Relaxed structures: Fm-3m TiN(100) on I-42d AgGaSe2(101)

4 cells of TiN(100) on 1 of AgGaSe2(101), with [01-1] along [010]; the film is strained by +4.3% and −0.1% in the plane and −0.6% along its normal. The learned potential PET-MAD placed the film on the substrate, for up to three pairs of terminations. DFT then relaxed up to 6 Å on each side of the interface, with the rest of the substrate held and the rest of the film rigid, and the same atoms of each slab alone.

The interface (10 Ag, 10 Ga, 24 N, 20 Se and 24 Ti atoms), relaxed in r2SCAN+rVV10:
88
Lattice="5.9815 0 0 2.9908 6.2408 0 0 0 51.2" pbc="T T F"
Se 4.583 3.966 6.797
Se 1.618 1.597 7.617
Ga 5.629 5.726 7.886
Ga 2.992 3.384 8.471
Se 7.616 5.357 9.101
Ag 6.142 1.218 9.772
Se 4.273 2.935 10.491
Ag 5.981 4.845 11.111
Se 1.495 0.619 11.967
Ga 2.991 2.449 12.461
Se 7.661 4.367 13.118
Ga 5.981 0.045 13.774
Se 4.486 1.875 14.269
Ag 5.981 3.882 15.086
Se 4.302 5.801 15.743
Ag 2.991 1.478 16.399
Se 7.477 3.485 17.217
Ga 2.991 5.315 17.711
Se 4.67 0.993 18.368
Ga 5.981 2.912 19.024
Se 4.486 4.742 19.519
Ag 2.991 0.508 20.336
Se 1.311 2.426 20.993
Ag 2.991 4.345 21.649
Se 4.486 0.111 22.466
Ga 5.981 1.941 22.961
Se 4.67 3.86 23.618
Ga 5.981 5.778 24.274
Se 1.495 1.368 24.769
Ag 2.991 3.374 25.586
Se 7.293 5.293 26.243
Ag 6.062 0.903 26.95
Se 4.522 2.934 27.657
Ga 6.02 4.75 28.217
Se 1.697 0.403 28.953
Ga 3.055 2.346 29.49
Se 7.59 4.242 30.006
Ag 3.282 6.094 31.161
Se 4.439 1.824 31.332
Ag 5.423 4.319 31.533
N 2.613 0.662 33.929
N 5.626 0.654 33.927
Ti 4.072 2.179 33.918
N 2.607 3.772 33.9
N 5.644 3.776 33.915
Ti 1.113 2.232 34.012
Ti 7.141 5.343 33.973
Ti 4.128 5.366 33.969
Ti 2.634 0.659 36.013
Ti 5.611 0.658 36.011
N 1.127 2.22 35.976
N 4.118 2.219 35.976
Ti 2.639 3.771 36.003
Ti 5.596 3.785 36.003
N 4.122 5.34 35.963
N 7.113 5.334 35.961
N 2.624 0.656 38.108
N 5.617 0.66 38.107
Ti 1.128 2.223 38.065
Ti 4.117 2.213 38.07
N 2.626 3.778 38.105
N 5.616 3.775 38.102
Ti 4.123 5.329 38.077
Ti 7.115 5.343 38.075
Ti 2.625 0.657 40.192
Ti 5.616 0.657 40.192
N 1.132 2.217 40.168
N 4.123 2.217 40.168
Ti 2.625 3.778 40.192
Ti 5.616 3.778 40.192
N 4.123 5.337 40.168
N 7.114 5.337 40.168
N 2.627 0.656 42.28
N 5.618 0.656 42.28
Ti 1.131 2.216 42.261
Ti 4.121 2.216 42.261
N 2.627 3.776 42.28
N 5.618 3.776 42.28
Ti 4.121 5.336 42.261
Ti 7.112 5.336 42.261
Ti 2.627 0.655 44.241
Ti 5.618 0.655 44.241
Ti 2.627 3.775 44.241
Ti 5.618 3.775 44.241
N 1.134 2.217 44.401
N 4.125 2.217 44.401
N 4.125 5.338 44.401
N 7.115 5.338 44.401

The strained slab of Fm-3m TiN(100) alone (24 N and 24 Ti atoms), relaxed in r2SCAN+rVV10:
48
Lattice="5.9815 0 0 2.9908 6.2408 0 0 0 24" pbc="T T F"
N 2.638 0.677 6.735
N 5.628 0.678 6.735
N 2.637 3.798 6.735
N 5.628 3.798 6.735
Ti 1.141 2.238 6.892
Ti 4.132 2.236 6.892
Ti 4.133 5.358 6.892
Ti 7.124 5.358 6.892
N 1.142 2.237 8.849
N 4.133 2.238 8.849
N 4.133 5.358 8.849
N 7.123 5.358 8.849
Ti 2.637 0.677 8.883
Ti 5.628 0.677 8.883
Ti 2.638 3.798 8.883
Ti 5.628 3.798 8.883
Ti 1.143 2.237 10.935
Ti 4.133 2.238 10.935
Ti 4.132 5.358 10.935
Ti 7.123 5.358 10.935
N 2.637 0.677 10.978
N 5.628 0.677 10.978
N 2.637 3.798 10.978
N 5.628 3.798 10.978
N 1.143 2.237 13.036
N 4.134 2.237 13.036
N 4.134 5.358 13.036
N 7.125 5.358 13.036
Ti 2.636 0.678 13.06
Ti 5.627 0.678 13.06
Ti 2.636 3.798 13.06
Ti 5.627 3.798 13.06
N 2.639 0.676 15.148
N 5.63 0.676 15.148
Ti 1.142 2.236 15.129
Ti 4.133 2.236 15.129
N 2.639 3.797 15.148
N 5.63 3.797 15.148
Ti 4.133 5.357 15.129
Ti 7.123 5.357 15.129
Ti 2.639 0.676 17.109
Ti 5.63 0.676 17.109
Ti 2.639 3.796 17.109
Ti 5.63 3.796 17.109
N 1.145 2.238 17.269
N 4.136 2.238 17.269
N 4.136 5.359 17.269
N 7.127 5.359 17.269

The interface (10 Ag, 10 Ga, 24 N, 20 Se and 24 Ti atoms), relaxed in r2SCAN+rVV10:
88
Lattice="5.9815 0 0 2.9908 6.2408 0 0 0 51.2" pbc="T T F"
Se 3.884 0.16 6.809
Ag 2.8 4.954 7.356
Ag 5.674 1.465 8.143
Se 4.622 3.883 8.636
Ga 6.063 5.856 8.971
Se 1.711 1.488 9.745
Ga 2.996 3.444 10.386
Se 7.474 5.259 10.87
Ag 5.981 1.016 11.691
Se 4.302 2.934 12.347
Ag 5.981 4.853 13.003
Se 1.495 0.619 13.821
Ga 2.991 2.449 14.316
Se 7.661 4.367 14.972
Ga 5.981 0.045 15.628
Se 4.486 1.875 16.123
Ag 5.981 3.882 16.941
Se 4.302 5.801 17.597
Ag 2.991 1.478 18.253
Se 7.477 3.485 19.071
Ga 2.991 5.315 19.566
Se 4.67 0.993 20.222
Ga 5.981 2.912 20.878
Se 4.486 4.742 21.373
Ag 2.991 0.508 22.191
Se 1.311 2.426 22.847
Ag 2.991 4.345 23.503
Se 4.486 0.111 24.321
Ga 5.981 1.941 24.816
Se 4.67 3.86 25.472
Ga 5.981 5.778 26.128
Se 1.495 1.368 26.623
Ag 2.798 3.517 27.346
Se 7.305 5.506 28.111
Ag 6.353 0.937 29.022
Se 4.579 2.896 29.213
Ga 5.932 4.724 29.938
Se 1.89 0.376 31.082
Ga 3.53 2.404 31.35
Se 7.682 4.171 31.471
N 2.927 1.416 33.937
N 5.942 1.438 33.87
Ti 4.394 2.987 33.905
Ti 7.339 3.026 33.881
N 5.906 4.564 33.935
Ti 7.509 6.06 33.935
Ti 4.519 6.158 33.875
N 2.991 4.575 33.98
N 1.444 3 35.938
N 7.441 6.118 35.934
Ti 5.937 1.449 35.976
Ti 2.95 1.455 35.97
N 4.436 2.993 35.954
Ti 2.954 4.547 35.986
Ti 5.928 4.549 35.988
N 4.448 6.126 35.951
Ti 7.439 6.116 38.04
N 2.943 1.437 38.087
N 5.936 1.438 38.085
Ti 1.443 2.996 38.053
Ti 4.432 2.998 38.062
N 2.948 4.562 38.093
N 5.936 4.559 38.091
Ti 4.448 6.128 38.064
Ti 2.944 1.439 40.176
Ti 5.935 1.439 40.176
N 1.451 2.999 40.152
N 4.442 2.999 40.152
Ti 2.944 4.56 40.176
Ti 5.935 4.56 40.176
N 4.442 6.119 40.152
N 7.433 6.119 40.152
Ti 1.45 2.998 42.245
Ti 4.441 2.998 42.245
Ti 4.441 6.118 42.245
Ti 7.431 6.118 42.245
N 2.947 1.438 42.264
N 5.938 1.438 42.264
N 2.947 4.558 42.264
N 5.938 4.558 42.264
Ti 2.947 1.437 44.225
Ti 5.938 1.437 44.225
Ti 2.947 4.557 44.225
Ti 5.938 4.557 44.225
N 1.453 2.999 44.385
N 4.444 2.999 44.385
N 4.444 6.12 44.385
N 7.435 6.12 44.385
